Relaxed crystal structures

MgOs2O6 (P312), relaxed in r2SCAN:
{"group": "P312", "cell": {"a": 4.979, "c": 4.304}, "sites": [["Os", "1a", 0, 0, 0], ["Mg", "1d", "1/3", "2/3", 0.5], ["Os", "1f", "2/3", "1/3", 0.5], ["O", "6l", 0.3331, 0.0129, 0.2509]]}

MgRu2O6 (P312), relaxed in r2SCAN:
{"group": "P312", "cell": {"a": 4.956, "c": 4.277}, "sites": [["Ru", "1a", 0, 0, 0], ["Mg", "1d", "1/3", "2/3", 0.5], ["Ru", "1f", "2/3", "1/3", 0.5], ["O", "6l", 0.3335, 0.0121, 0.2502]]}

PbRu2O6 (P-31m), relaxed in r2SCAN:
{"group": "P-31m", "cell": {"a": 5.236, "c": 5.126}, "sites": [["Pb", "1a", 0, 0, 0], ["Ru", "2d", "1/3", "2/3", 0.5], ["O", "6k", 0.3805, 0, 0.2952]]}

HgRu2O6 (P-31m), relaxed in r2SCAN:
{"group": "P-31m", "cell": {"a": 5.197, "c": 4.777}, "sites": [["Hg", "1a", 0, 0, 0], ["Ru", "2d", "1/3", "2/3", 0.5], ["O", "6k", 0.3736, 0, 0.2815]]}

PbOs2O6 (Amm2), relaxed in r2SCAN:
{"group": "Amm2", "cell": {"a": 3.785, "b": 5.662, "c": 11.188}, "sites": [["Pb", "2b", 0.5, 0, 0.595], ["Os", "2a", 0, 0, 0.1722], ["Os", "2a", 0, 0, 0.8956], ["O", "2b", 0.5, 0, 0.1666], ["O", "2b", 0.5, 0, 0.8992], ["O", "4d", 0, 0.2302, 0.0337], ["O", "4d", 0, 0.2562, 0.2796]]}

BaRu2O6 (Amm2), relaxed in r2SCAN:
{"group": "Amm2", "cell": {"a": 3.82, "b": 5.828, "c": 10.998}, "sites": [["Ba", "2b", 0.5, 0, 0.611], ["Ru", "2a", 0, 0, 0.1647], ["Ru", "2a", 0, 0, 0.8872], ["O", "2b", 0.5, 0, 0.1628], ["O", "2b", 0.5, 0, 0.8823], ["O", "4d", 0, 0.2136, 0.0245], ["O", "4d", 0, 0.2598, 0.2675]]}

BaOs2O6 (Amm2), relaxed in r2SCAN:
{"group": "Amm2", "cell": {"a": 3.828, "b": 5.843, "c": 11.096}, "sites": [["Ba", "2b", 0.5, 0, 0.611], ["Os", "2a", 0, 0, 0.1679], ["Os", "2a", 0, 0, 0.8894], ["O", "2b", 0.5, 0, 0.1661], ["O", "2b", 0.5, 0, 0.8866], ["O", "4d", 0, 0.2143, 0.028], ["O", "4d", 0, 0.2588, 0.2719]]}

SrOs2O6 (Amm2), relaxed in r2SCAN:
{"group": "Amm2", "cell": {"a": 3.793, "b": 5.641, "c": 11.153}, "sites": [["Sr", "2b", 0.5, 0, 0.611], ["Os", "2a", 0, 0, 0.1683], ["Os", "2a", 0, 0, 0.8954], ["O", "2b", 0.5, 0, 0.1642], ["O", "2b", 0.5, 0, 0.8963], ["O", "4d", 0, 0.2315, 0.0323], ["O", "4d", 0, 0.2607, 0.2748]]}
